Relaxed structures: Pnma PtSi(100) on Pm-3m Sr3SnO(100)

6 cells of PtSi(100) on 5 of Sr3SnO(100), with [010] along [011]; the film is strained by +1.9% and +0.6% in the plane and −1.1% along its normal. The learned potential PET-MAD placed the film on the substrate, for up to three pairs of terminations. DFT then relaxed up to 6 Å on each side of the interface, with the rest of the substrate held and the rest of the film rigid, and the same atoms of each slab alone.

The interface (15 O, 60 Pt, 60 Si, 15 Sn and 45 Sr atoms), relaxed in r2SCAN+rVV10:
195
Lattice="5.1311 5.1311 0 -15.3932 10.2621 0 0 0 43.2" pbc="T T F"
Sr -2.57 2.565 7.58
Sr 2.561 2.565 7.58
Sr -7.701 7.696 7.58
Sr -2.57 7.696 7.58
Sr -7.701 12.827 7.58
Sn -5.136 5.132 7.939
Sn -0.005 5.132 7.939
Sn 5.126 5.132 7.939
Sn -10.267 10.263 7.939
Sn -5.136 10.263 7.939
O -2.569 2.564 10.287
Sr -0.003 2.568 10.324
O 2.562 2.564 10.287
Sr -7.699 5.132 10.321
Sr -2.568 5.132 10.321
Sr 2.563 5.132 10.321
Sr -10.265 7.699 10.324
O -7.7 7.695 10.287
Sr -5.134 7.699 10.324
O -2.569 7.695 10.287
Sr -0.003 7.699 10.324
Sr -12.83 10.263 10.321
Sr -7.699 10.263 10.321
Sr -10.265 12.83 10.324
O -7.7 12.826 10.287
Sn 0 0 12.922
Sr -2.565 2.565 12.922
Sr 2.566 2.566 12.922
Sn -5.131 5.131 12.922
Sn 0 5.131 12.922
Sr -7.697 7.697 12.922
Sr -2.565 7.697 12.922
Sn -10.262 10.262 12.922
Sn -5.131 10.262 12.922
Sr -7.697 12.828 12.922
O -2.565 2.565 15.488
Sr 0 2.565 15.488
O 2.566 2.566 15.488
Sr -7.697 5.131 15.488
Sr -2.565 5.131 15.488
Sr 2.566 5.131 15.488
Sr -10.262 7.697 15.488
O -7.697 7.697 15.488
Sr -5.131 7.697 15.488
O -2.565 7.697 15.488
Sr 0 7.697 15.488
Sr -12.828 10.262 15.488
Sr -7.697 10.262 15.488
Sr -10.262 12.828 15.488
O -7.697 12.828 15.488
Sr -7.926 13.059 17.942
Sn -0.031 0.032 17.96
Sr -2.561 2.563 17.951
Sn 0.027 5.105 18.05
Sn -10.297 10.298 17.989
Sr -7.611 7.612 18.079
Sn -5.071 10.203 18.06
Sr -12.752 12.755 18.12
Sn -5.152 5.154 18.205
Sr -2.568 7.699 18.231
O -7.775 12.908 20.234
O -2.447 2.449 20.256
Sr -10.473 7.745 20.258
Sr -7.743 10.476 20.26
Sr -0.051 2.483 20.604
Sr 2.635 5.187 20.611
Sr -2.395 4.859 20.725
Sr 0.271 7.544 20.717
O -2.339 7.472 20.929
O -8.061 8.061 20.887
O -12.824 12.826 20.89
Sr -12.767 10.077 21.06
Sr -10.076 12.776 21.056
Sr -7.741 5.185 21.177
Sr -5.173 7.736 21.174
Si 2.542 2.593 22.626
Si -2.059 7.197 22.624
Si -8.364 8.369 22.568
Si -0.071 0.075 22.737
Si -5.945 11.08 22.704
Si -4.449 4.456 22.857
Pt -0.305 5.455 23.437
Pt -10.615 8.236 23.448
Pt -8.232 10.617 23.449
Pt 0.396 2.294 23.633
Pt 2.841 4.739 23.635
Pt -2.769 2.783 23.721
Pt -4.008 6.597 23.748
Pt -1.46 9.145 23.747
Pt -4.373 9.512 23.748
Pt -11.28 11.29 23.68
Pt -6.935 6.945 23.807
Pt -8.705 13.842 23.789
Si -2.338 4.949 24.525
Si -9.153 6.585 24.546
Si 0.196 7.483 24.532
Si -6.577 9.161 24.55
Si -13.442 10.889 24.591
Si -10.883 13.449 24.593
Si -7.379 12.512 25.234
Si -1.467 1.468 25.289
Si 1.041 4.092 25.275
Si -9.973 9.977 25.285
Si -5.716 5.72 25.508
Si -3.174 8.309 25.471
Pt 0.788 1.79 26.431
Pt 3.343 4.342 26.432
Pt -0.529 5.651 26.408
Pt -10.315 7.747 26.371
Pt -7.742 10.32 26.373
Pt -3.095 3.084 26.509
Pt -3.443 6.027 26.472
Pt -7.37 7.364 26.535
Pt -0.894 8.58 26.473
Pt -4.812 9.936 26.522
Pt -11.629 11.623 26.486
Pt -9.082 14.206 26.535
Si -0.862 3.425 27.339
Si 1.704 5.988 27.337
Si -11.962 9.38 27.326
Si -9.381 11.961 27.325
Si -5.133 7.708 27.388
Si -2.579 10.265 27.39
Si -0.027 0.03 28.183
Si 2.539 2.595 28.183
Si -4.303 4.305 28.183
Si -1.737 6.871 28.183
Si -8.579 8.581 28.183
Si -6.013 11.147 28.183
Pt 0.299 2.284 29.151
Pt -2.648 2.662 29.203
Pt 2.865 4.85 29.151
Pt -0.083 5.228 29.203
Pt -3.976 6.56 29.151
Pt -6.924 6.938 29.203
Pt -10.818 8.27 29.151
Pt -1.411 9.125 29.151
Pt -4.359 9.504 29.203
Pt -8.252 10.836 29.151
Pt -11.2 11.214 29.203
Pt -8.635 13.78 29.203
Si -2.326 4.912 30.169
Si -9.167 6.623 30.169
Si 0.24 7.478 30.169
Si -6.602 9.188 30.169
Si -13.443 10.898 30.169
Si -10.877 13.464 30.169
Si -1.505 1.521 31.01
Si 1.06 4.087 31.01
Si -5.781 5.797 31.01
Si -3.216 8.362 31.01
Si -10.057 10.073 31.01
Si -7.491 12.638 31.01
Pt 0.739 1.842 31.875
Pt 3.304 4.407 31.875
Pt -3.537 6.118 31.875
Pt -10.379 7.828 31.875
Pt -0.972 8.683 31.875
Pt -7.813 10.393 31.875
Pt -3.151 3.169 31.956
Pt -0.585 5.735 31.956
Pt -7.426 7.445 31.956
Pt -4.861 10.011 31.956
Pt -11.702 11.721 31.956
Pt -9.137 14.286 31.956
Si -0.894 3.48 33.043
Si -7.735 5.191 33.043
Si 1.672 6.046 33.043
Si -5.17 7.756 33.043
Si -12.011 9.467 33.043
Si -9.446 12.032 33.043
Si -0.007 0.024 33.825
Si 2.558 2.59 33.825
Si -4.283 4.3 33.825
Si -1.718 6.865 33.825
Si -8.559 8.576 33.825
Si -5.994 11.141 33.825
Pt 0.381 2.199 34.663
Pt 2.947 4.764 34.663
Pt -3.895 6.475 34.663
Pt -10.736 8.185 34.663
Pt -1.329 9.04 34.663
Pt -8.171 10.751 34.663
Pt -2.663 2.679 34.769
Pt -0.097 5.245 34.769
Pt -6.938 6.955 34.769
Pt -4.373 9.521 34.769
Pt -11.214 11.231 34.769
Pt -8.649 13.797 34.769
Si -2.309 4.894 35.582
Si -9.151 6.604 35.582
Si 0.256 7.459 35.582
Si -6.585 9.169 35.582
Si -13.426 10.88 35.582
Si -10.861 13.445 35.582

The strained slab of Pnma PtSi(100) alone (60 Pt and 60 Si atoms), relaxed in r2SCAN+rVV10:
120
Lattice="5.1311 5.1311 0 -15.3932 10.2621 0 0 0 25.92" pbc="T T F"
Si -0.066 0.074 6.549
Si 2.5 2.639 6.549
Si -4.342 4.35 6.549
Si -1.776 6.915 6.549
Si -8.618 8.626 6.549
Si -6.052 11.191 6.549
Pt 0.289 2.285 7.377
Pt 2.854 4.851 7.377
Pt -3.987 6.561 7.377
Pt -10.829 8.271 7.377
Pt -1.422 9.127 7.377
Pt -8.263 10.837 7.377
Pt -2.765 2.774 7.505
Pt -0.2 5.34 7.505
Pt -7.041 7.05 7.505
Pt -4.476 9.616 7.505
Pt -11.317 11.326 7.505
Pt -8.752 13.891 7.505
Si -2.351 4.924 8.316
Si -9.193 6.635 8.316
Si 0.214 7.49 8.316
Si -6.627 9.2 8.316
Si -13.469 10.911 8.316
Si -10.903 13.476 8.316
Si -1.447 1.448 9.076
Si 1.118 4.014 9.076
Si -5.723 5.724 9.076
Si -3.157 8.29 9.076
Si -9.999 10 9.076
Si -7.433 12.566 9.076
Pt 0.818 1.742 10.186
Pt 3.383 4.308 10.186
Pt -3.458 6.018 10.186
Pt -10.299 7.728 10.186
Pt -0.892 8.583 10.186
Pt -7.734 10.294 10.186
Pt -3.086 3.079 10.285
Pt -0.521 5.645 10.285
Pt -7.362 7.355 10.285
Pt -4.797 9.921 10.285
Pt -11.638 11.631 10.285
Pt -9.073 14.197 10.285
Si -0.84 3.403 11.115
Si 1.726 5.968 11.115
Si -5.116 7.679 11.115
Si -11.957 9.389 11.115
Si -2.55 10.244 11.115
Si -9.391 11.955 11.115
Si -0.025 0.024 11.963
Si 2.54 2.59 11.963
Si -4.301 4.3 11.963
Si -1.735 6.865 11.963
Si -8.577 8.576 11.963
Si -6.011 11.141 11.963
Pt 0.301 2.279 12.931
Pt 2.867 4.844 12.931
Pt -3.975 6.554 12.931
Pt -10.816 8.265 12.931
Pt -1.409 9.12 12.931
Pt -8.251 10.83 12.931
Pt -2.647 2.657 12.983
Pt -0.081 5.222 12.983
Pt -6.923 6.932 12.983
Pt -4.357 9.498 12.983
Pt -11.198 11.208 12.983
Pt -8.633 13.774 12.983
Si -2.324 4.907 13.948
Si -9.165 6.617 13.948
Si 0.242 7.472 13.948
Si -6.6 9.183 13.948
Si -13.441 10.893 13.948
Si -10.876 13.458 13.948
Si -1.503 1.515 14.79
Si 1.062 4.081 14.79
Si -5.779 5.791 14.79
Si -3.214 8.357 14.79
Si -10.055 10.067 14.79
Si -7.49 12.633 14.79
Pt 0.74 1.836 15.655
Pt -3.149 3.164 15.736
Pt 3.306 4.402 15.655
Pt -0.583 5.729 15.736
Pt -3.535 6.112 15.655
Pt -7.425 7.439 15.736
Pt -10.377 7.822 15.655
Pt -0.97 8.678 15.655
Pt -4.859 10.005 15.736
Pt -7.811 10.388 15.655
Pt -11.701 11.715 15.736
Pt -9.135 14.281 15.736
Si -0.892 3.475 16.822
Si -7.734 5.185 16.822
Si 1.673 6.04 16.822
Si -5.168 7.751 16.822
Si -12.009 9.461 16.822
Si -9.444 12.027 16.822
Si -0.006 0.018 17.605
Si 2.56 2.584 17.605
Si -4.282 4.294 17.605
Si -1.716 6.86 17.605
Si -8.557 8.57 17.605
Si -5.992 11.136 17.605
Pt 0.383 2.193 18.442
Pt 2.948 4.759 18.442
Pt -3.893 6.469 18.442
Pt -10.735 8.179 18.442
Pt -1.328 9.035 18.442
Pt -8.169 10.745 18.442
Pt -2.661 2.674 18.549
Pt -0.095 5.239 18.549
Pt -6.937 6.95 18.549
Pt -4.371 9.515 18.549
Pt -11.213 11.226 18.549
Pt -8.647 13.791 18.549
Si -2.307 4.888 19.362
Si -9.149 6.598 19.362
Si 0.258 7.453 19.362
Si -6.583 9.164 19.362
Si -13.425 10.874 19.362
Si -10.859 13.44 19.362

The interface (15 O, 60 Pt, 60 Si, 15 Sn and 45 Sr atoms), relaxed in r2SCAN+rVV10:
195
Lattice="5.1311 5.1311 0 -15.3932 10.2621 0 0 0 40.96" pbc="T T F"
Sr -0.008 2.56 6.712
Sr -2.573 5.125 6.703
Sr 2.558 5.125 6.703
Sr -10.271 7.691 6.712
Sr -5.139 7.691 6.712
Sr -0.008 7.691 6.712
Sr -12.835 10.256 6.703
Sr -7.704 10.256 6.703
Sr -2.573 10.256 6.703
Sr -10.271 12.822 6.712
O -2.569 2.559 6.877
O -7.7 7.69 6.877
O -2.569 7.69 6.877
O -12.831 12.821 6.877
O -7.7 12.821 6.877
Sn -5.133 5.131 9.204
Sn -0.002 5.131 9.204
Sn 5.129 5.131 9.204
Sn -10.264 10.262 9.204
Sn -5.133 10.262 9.204
Sr -2.568 2.562 9.308
Sr 2.563 2.562 9.308
Sr -7.699 7.693 9.308
Sr -2.568 7.693 9.308
Sr -7.699 12.824 9.308
O -2.565 2.565 11.884
Sr 0 2.565 11.884
O 2.566 2.566 11.884
Sr -7.697 5.131 11.884
Sr -2.565 5.131 11.884
Sr 2.566 5.131 11.884
Sr -10.262 7.697 11.884
O -7.697 7.697 11.884
Sr -5.131 7.697 11.884
O -2.565 7.697 11.884
Sr 0 7.697 11.884
Sr -12.828 10.262 11.884
Sr -7.697 10.262 11.884
Sr -10.262 12.828 11.884
O -7.697 12.828 11.884
Sn 0 0 14.449
Sr -2.565 2.565 14.449
Sr 2.566 2.566 14.449
Sn -5.131 5.131 14.449
Sn 0 5.131 14.449
Sr -7.697 7.697 14.449
Sr -2.565 7.697 14.449
Sn -10.262 10.262 14.449
Sn -5.131 10.262 14.449
Sr -7.697 12.828 14.449
Sr 0.028 7.692 16.838
Sr -12.846 10.281 16.828
O -2.6 2.551 16.93
Sr -2.539 5.086 16.9
O -12.831 12.731 16.908
Sr -10.333 12.81 16.874
Sr -7.704 5.139 17.012
Sr 2.491 5.085 17.024
O -7.715 7.736 16.982
Sr -5.113 7.705 16.986
O -2.528 7.678 16.996
O -7.711 12.848 16.999
Sr -0.04 2.461 17.111
Sr -10.242 7.729 17.097
Sr -7.681 10.281 17.122
Sn -5.225 5.273 19.14
Sn 0.106 4.825 19.37
Sn -10.232 10.236 19.392
Sn 4.816 5.054 19.463
Sr -8.106 13.319 19.522
Sr -2.03 7.289 19.671
Sr -2.921 2.847 19.791
Sr -12.665 12.652 19.754
Sr -7.591 7.702 19.914
Sn -5.046 10.288 20.228
Si 0.128 2.589 21.387
Si 2.967 5.243 21.422
Si -8.172 10.996 21.362
Si -6.445 4.39 21.452
Si -4.214 6.635 21.453
Si -10.839 8.51 21.461
Pt 0.682 4.865 22.098
Pt -3.63 8.976 22.145
Pt -10.474 10.822 22.191
Pt -10.798 13.897 22.277
Pt -2.46 5.193 22.436
Pt -9.289 6.841 22.375
Pt 0.161 7.829 22.434
Pt -6.603 9.436 22.39
Pt -13.516 11.309 22.425
Pt -1.945 2.21 22.497
Pt -6.333 6.516 22.492
Pt -7.865 13.211 22.464
Si 2.341 3.22 23.131
Si -2.012 7.365 23.221
Si -8.876 9.097 23.188
Si -0.262 0.612 23.373
Si -4.604 4.829 23.379
Si -6.317 11.618 23.408
Si -1.123 3.982 24.043
Si -12.269 9.941 23.97
Si -9.74 12.487 24.008
Si -8.032 5.642 24.104
Si 1.387 6.531 24.074
Si -5.438 8.202 24.126
Pt 1.113 4.266 24.991
Pt -3.195 8.526 25.023
Pt -10.044 10.208 25.055
Pt -11.39 14.103 25.127
Pt -1.484 1.689 25.193
Pt -2.808 5.579 25.218
Pt -5.756 5.959 25.203
Pt -9.691 7.252 25.169
Pt -0.251 8.134 25.216
Pt -7.123 9.817 25.164
Pt -13.95 11.531 25.214
Pt -7.498 12.791 25.198
Si -11.693 11.873 26.049
Si -3.139 3.346 26.083
Si -0.554 5.884 26.063
Si -7.451 7.603 26.098
Si -4.87 10.161 26.08
Si -9.153 14.445 26.073
Si 0.26 2.507 26.889
Si 2.826 5.073 26.889
Si -4.016 6.783 26.889
Si -10.857 8.493 26.889
Si -1.45 9.348 26.889
Si -8.292 11.059 26.889
Pt -1.979 2.196 27.857
Pt 0.586 4.761 27.857
Pt -2.361 5.14 27.909
Pt -6.255 6.472 27.857
Pt -9.203 6.85 27.909
Pt 0.204 7.705 27.909
Pt -3.689 9.037 27.857
Pt -6.637 9.416 27.909
Pt -10.531 10.748 27.857
Pt -13.479 11.126 27.909
Pt -7.965 13.313 27.857
Pt -10.913 13.691 27.909
Si -0.328 0.548 28.874
Si 2.237 3.114 28.874
Si -4.604 4.824 28.874
Si -2.039 7.39 28.874
Si -8.88 9.1 28.874
Si -6.315 11.666 28.874
Si -1.218 3.998 29.716
Si -8.06 5.709 29.716
Si 1.347 6.564 29.716
Si -5.494 8.274 29.716
Si -12.335 9.985 29.716
Si -9.77 12.55 29.716
Pt -1.54 1.754 30.581
Pt 1.026 4.319 30.581
Pt -5.816 6.03 30.581
Pt -3.25 8.595 30.581
Pt -10.092 10.306 30.581
Pt -7.526 12.871 30.581
Pt -2.863 5.647 30.662
Pt -9.705 7.357 30.662
Pt -0.298 8.212 30.662
Pt -7.139 9.923 30.662
Pt -13.981 11.633 30.662
Pt -11.415 14.198 30.662
Si -3.172 3.392 31.748
Si -0.607 5.958 31.748
Si -7.448 7.668 31.748
Si -4.883 10.234 31.748
Si -11.724 11.944 31.748
Si -9.159 14.51 31.748
Si 0.28 2.501 32.531
Si 2.845 5.067 32.531
Si -3.996 6.777 32.531
Si -10.838 8.488 32.531
Si -1.431 9.343 32.531
Si -8.272 11.053 32.531
Pt -1.897 2.111 33.368
Pt 0.668 4.676 33.368
Pt -6.173 6.387 33.368
Pt -3.608 8.952 33.368
Pt -10.449 10.662 33.368
Pt -7.884 13.228 33.368
Pt -2.376 5.157 33.474
Pt -9.217 6.867 33.474
Pt 0.19 7.723 33.474
Pt -6.652 9.433 33.474
Pt -13.493 11.143 33.474
Pt -10.927 13.709 33.474
Si -0.312 0.53 34.288
Si 2.254 3.095 34.288
Si -4.588 4.805 34.288
Si -2.022 7.371 34.288
Si -8.863 9.081 34.288
Si -6.298 11.647 34.288
